Relaxed structures from a DFT study of Si on N's site in AlN (P63mc)

They can include metastable forms, forms that only their symmetry keeps from distorting, and reference structures, such as a clean host or a free molecule. Many lattices were held, and may come from another functional. Learned potentials proposed many of the starting structures, and made any amorphous part.

A supercell with the defect (80 Al, 79 N and 1 Si atoms, charge +1, net moment 2 μB), relaxed in HSE06:
160
Lattice="-12.4285 0 0 6.2142 -5.3817 9.9579 -1.5536 13.4542 0" pbc="T T T"
Al -12.432 1.777 0.008
Al -9.312 1.772 -0.001
Al -6.218 1.795 0.018
Al -3.11 1.803 0.024
Al -7.764 4.476 0
Al -4.661 4.481 0.009
Al -1.558 4.478 0
Al -6.205 7.168 0.005
Al -3.118 7.169 0.005
Al -7.761 9.877 0.01
Al -1.559 9.876 0.008
Al -12.427 12.557 0.008
Al -9.32 12.556 0.013
Al -6.208 12.561 0.001
N -10.874 4.391 1.776
Al -10.875 6.253 1.798
N -9.274 7.206 1.809
N -0.047 7.206 1.809
N -10.873 -0.906 1.902
N -7.765 -0.905 1.908
N -4.655 -0.889 1.901
N -1.563 -0.901 1.897
N -9.316 1.771 1.895
N -6.216 1.796 1.914
N -3.107 1.802 1.917
N -0.003 1.773 1.9
N -7.778 4.486 1.905
N -4.661 4.482 1.91
N -1.543 4.488 1.905
N -6.213 7.172 1.901
N -3.108 7.173 1.901
N -10.875 9.858 1.897
N -7.762 9.872 1.902
N -4.662 9.868 1.898
N -1.558 9.87 1.899
Al -10.873 0.885 2.488
Al -7.762 0.887 2.495
Al -4.66 0.902 2.498
Al -1.563 0.889 2.49
Al -9.322 3.563 2.477
Al -6.218 3.588 2.5
Al -3.103 3.592 2.502
Al 0.001 3.565 2.479
Al -7.77 6.282 2.482
Al -4.661 6.277 2.484
Al -1.551 6.284 2.482
Al -9.317 8.98 2.483
Al -6.212 8.969 2.483
Al -3.109 8.972 2.483
Al -0.005 8.98 2.484
Al -10.874 11.657 2.492
Al -7.757 11.668 2.489
Al -4.665 11.66 2.492
Al -1.56 11.666 2.482
Si 1.551 6.239 4.209
N -9.32 -1.788 4.39
N -6.185 -1.759 4.392
N -3.119 -1.796 4.397
N -0.02 -1.758 4.381
N -7.739 0.869 4.396
N -4.657 0.914 4.404
N -1.588 0.875 4.392
N 1.554 0.877 4.391
N -9.275 3.479 4.378
N -0.049 3.48 4.38
N -6.22 3.593 4.403
N -3.101 3.599 4.404
N -7.741 6.296 4.39
N -4.661 6.276 4.381
N -1.581 6.3 4.39
N -6.209 8.97 4.388
N -3.113 8.976 4.39
N -9.268 9.079 4.383
N -0.054 9.08 4.385
Al -7.759 -0.912 4.973
Al -4.649 -0.871 4.991
Al -1.573 -0.899 4.975
Al 1.551 -0.908 4.98
Al -9.292 1.716 4.979
Al -0.031 1.717 4.977
Al -6.21 1.795 4.988
Al -3.11 1.805 4.988
Al -7.787 4.482 4.979
Al -4.662 4.487 4.974
Al -1.534 4.486 4.98
Al -6.178 7.18 4.981
Al -3.144 7.184 4.981
Al -7.718 9.93 4.976
Al -4.664 9.867 4.976
Al -1.6 9.936 4.984
Al 1.554 9.884 4.986
Al 1.553 4.14 5.057
Al -9.086 7.391 5.101
Al -0.238 7.394 5.104
N -6.208 -3.59 6.874
N -3.107 -3.599 6.872
N -0.006 -3.58 6.885
N 3.107 -3.588 6.888
N -7.771 -0.907 6.869
N -4.657 -0.888 6.911
N -1.552 -0.904 6.87
N 1.551 -0.904 6.881
N -6.21 1.791 6.909
N -3.11 1.795 6.909
N 0 1.78 6.876
N 3.106 1.78 6.877
N 1.553 4.436 6.918
N -7.78 4.489 6.877
N -4.661 4.495 6.87
N -1.54 4.492 6.878
N -9.292 7.204 6.936
N -6.212 7.174 6.879
N -3.108 7.176 6.879
N -0.031 7.208 6.939
Al -3.091 -1.81 7.448
Al -6.215 3.607 7.445
Al -3.105 3.609 7.447
Al 1.552 6.273 7.44
Al -6.226 -1.801 7.451
Al -0.002 -1.79 7.479
Al 3.104 -1.791 7.474
Al -7.778 0.879 7.453
Al -4.659 0.9 7.493
Al -1.545 0.881 7.455
Al 1.553 0.887 7.472
Al -0.017 3.566 7.495
Al 3.123 3.566 7.495
Al -7.75 6.271 7.498
Al -4.66 6.283 7.475
Al -1.571 6.273 7.501
Al -6.212 8.968 7.472
Al -3.107 8.969 7.475
Al -0.003 9.007 7.516
Al 3.107 9.002 7.511
N -6.243 -1.82 9.337
N -3.077 -1.824 9.335
N -1.53 0.881 9.345
N 4.636 0.882 9.344
N -6.219 3.619 9.338
N -3.102 3.62 9.34
N 1.55 6.274 9.349
N -4.662 -4.487 9.368
N -1.545 -4.493 9.372
N 1.554 -4.472 9.396
N 4.651 -4.481 9.391
N 0.001 -1.796 9.378
N 3.104 -1.793 9.374
N 1.553 0.891 9.372
N -0.007 3.579 9.383
N 3.113 3.58 9.383
N -7.767 6.282 9.383
N -4.659 6.284 9.371
N -1.554 6.282 9.385
N -4.66 0.893 9.481
Al -4.659 -1.007 9.856
Al -6.294 1.842 9.87
Al -3.027 1.843 9.87
Al -4.661 4.494 9.952
Al 1.552 4.485 9.954
Al 3.097 7.173 9.956
